Relaxed surfaces of Co3Ga2Ge2 (R-3m)

Miller indices refer to the conventional cell with roughly a = 4.0 Å, c = 19.5 Å. A slab's termination, or an adsorbate's site, needn't be the most stable one. Unless it was free, the lattice is the bulk crystal's, which may come from another functional.

A (01-15) slab (12 Co, 8 Ga and 8 Ge atoms), relaxed in r2SCAN+rVV10:
28
Lattice="3.9674 0 0 1.9837 8.6424 0 0 0 23.4834" pbc="T T F"
Ga 3.967 1.689 7.198
Co 1.984 0.263 7.338
Ge 1.984 7.625 7.45
Ge 1.984 4.927 7.936
Co 3.967 6.374 7.997
Co 3.967 3.808 8.597
Ga 1.984 2.24 8.718
Ga 3.967 8.283 9.611
Co 1.984 6.677 9.761
Ge 3.967 5.581 10.253
Co 1.984 4.078 10.44
Ge 3.967 2.61 10.63
Co 1.984 1.51 11.226
Ga 1.984 8.538 11.315
Ga 1.984 6.006 12.169
Co 3.967 4.392 12.258
Ge 1.984 3.292 12.853
Co 3.967 1.823 13.044
Ge 1.984 0.321 13.23
Co 1.984 7.867 13.722
Ga 3.967 6.261 13.872
Ga 3.967 3.662 14.765
Co 1.984 2.094 14.887
Ge 3.967 0.975 15.548
Co 3.967 8.17 15.486
Ge 1.984 6.919 16.033
Co 3.967 5.639 16.145
Ga 1.984 4.213 16.286

A (11-20) slab (18 Co, 12 Ga and 12 Ge atoms), relaxed in r2SCAN+rVV10:
42
Lattice="6.8662 0 0 -2.2925 6.4781 0 0 0 23.9386" pbc="T T F"
Ga 2.374 0.788 6.886
Ge 0.1 2.43 6.916
Ge 4.474 4.048 6.916
Ga 2.2 5.691 6.886
Co 0 0 7.131
Co 4.694 1.677 7.068
Co -0.12 4.801 7.068
Ga 3.299 2.395 8.898
Ga 1.275 4.083 8.898
Ge 5.568 0.757 9
Co 0.997 1.582 9.038
Co -1.146 3.239 9.026
Co 3.577 4.896 9.038
Ge -0.995 5.721 9
Co 0 0 10.985
Ga 2.433 0.88 10.955
Co 4.745 1.663 10.989
Ge 0.174 2.508 10.978
Ge 4.4 3.97 10.978
Co -0.171 4.815 10.989
Ga 2.141 5.599 10.955
Co 0.975 1.576 12.949
Co 3.598 4.902 12.949
Ge 5.546 0.731 12.961
Ga 3.287 2.359 12.983
Co -1.146 3.239 12.954
Ga 1.287 4.119 12.983
Ge -0.973 5.748 12.961
Co 0 0 14.912
Co 4.723 1.657 14.9
Ge 0.152 2.482 14.939
Ge 4.422 3.996 14.939
Co -0.15 4.821 14.9
Ga 2.421 0.844 15.041
Ga 2.153 5.634 15.041
Co -1.146 3.239 16.807
Co 1.026 1.562 16.87
Co 3.547 4.916 16.87
Ge 5.62 0.809 17.023
Ge -1.047 5.669 17.023
Ga 3.346 2.452 17.052
Ga 1.228 4.027 17.052

A (01-18) slab (18 Co, 12 Ga and 12 Ge atoms), relaxed in r2SCAN+rVV10:
42
Lattice="3.9674 0 0 0 11.2182 0 0 0 24.2047" pbc="T T F"
Ge 0 7.015 6.85
Ga 0 4.229 7.009
Ge 0 9.764 7.013
Ga 0 1.343 7.237
Co 1.984 11.036 7.163
Co 1.984 5.795 7.317
Co 1.984 8.391 7.266
Ge 1.984 4.134 8.932
Ga 1.984 1.355 8.967
Co 0 8.303 9.056
Co 0 5.62 9.186
Ga 1.984 9.883 9.243
Co 0 2.916 9.265
Ge 1.984 7.099 9.277
Ge 0 1.293 10.949
Co 1.984 5.484 10.989
Ga 0 9.741 10.983
Co 1.984 2.783 11.108
Ga 0 7.095 11.231
Co 1.984 0.103 11.262
Ge 0 4.29 11.254
Co 0 2.676 12.942
Ga 1.984 6.903 12.973
Ge 1.984 9.707 12.951
Co 0 11.214 13.096
Ga 1.984 4.256 13.222
Co 0 8.513 13.216
Ge 1.984 1.486 13.256
Ge 0 6.898 14.928
Co 1.984 11.081 14.94
Ga 0 4.114 14.962
Co 1.984 8.377 15.018
Co 1.984 5.694 15.149
Ga 0 1.424 15.238
Ge 0 9.863 15.273
Co 0 5.606 16.939
Co 0 8.203 16.888
Ga 1.984 1.436 16.968
Co 0 2.962 17.042
Ge 1.984 4.234 17.191
Ga 1.984 9.768 17.195
Ge 1.984 6.983 17.354

A (01-12) slab (24 Co, 16 Ga and 16 Ge atoms), relaxed in r2SCAN+rVV10:
56
Lattice="6.8662 0 0 0 7.9349 0 0 0 26.9763" pbc="T T F"
Co 6.838 0 7.346
Ge 5.62 1.97 7.648
Ge 5.62 5.964 7.648
Ga 2.324 0 7.764
Ga 2.37 3.967 7.946
Co 1.027 2.005 8.632
Co 1.027 5.93 8.632
Co 4.639 0 8.686
Co 4.786 3.967 8.65
Ga 3.355 1.966 9.262
Ga 3.355 5.968 9.262
Ge 0.155 3.967 9.481
Ge 0.1 0 9.566
Co 5.699 1.996 10.261
Co 5.699 5.939 10.261
Ge 4.39 0 10.976
Ge 4.399 3.967 10.966
Ga 1.308 2.01 11.061
Ga 1.308 5.925 11.061
Co 6.706 0 11.842
Co 6.695 3.967 11.837
Co 3.595 1.991 11.954
Co 3.595 5.944 11.954
Ga 2.151 0 12.617
Ga 2.151 3.967 12.621
Ge 5.887 1.985 12.724
Ge 5.887 5.949 12.724
Co 4.572 0 13.472
Co 4.576 3.967 13.505
Ge 3.26 1.982 14.252
Ge 3.26 5.953 14.252
Ga 0.13 0 14.356
Ga 0.131 3.967 14.359
Co 5.552 1.976 15.023
Co 5.552 5.958 15.023
Co 2.452 0 15.14
Co 2.441 3.967 15.134
Ga 0.974 1.958 15.915
Ga 0.974 5.977 15.915
Ge 4.748 0 16.011
Ge 4.757 3.967 16
Co 3.449 1.972 16.715
Co 3.449 5.963 16.715
Ge 2.181 3.967 17.41
Ge 2.126 0 17.495
Ga 5.793 2.001 17.715
Ga 5.793 5.934 17.715
Co 4.362 0 18.326
Co 1.254 1.963 18.344
Co 4.509 3.967 18.29
Co 1.254 5.972 18.344
Ga 6.778 0 19.031
Ga 6.823 3.967 19.213
Ge 3.527 1.997 19.328
Ge 3.527 5.938 19.328
Co 2.309 3.967 19.63
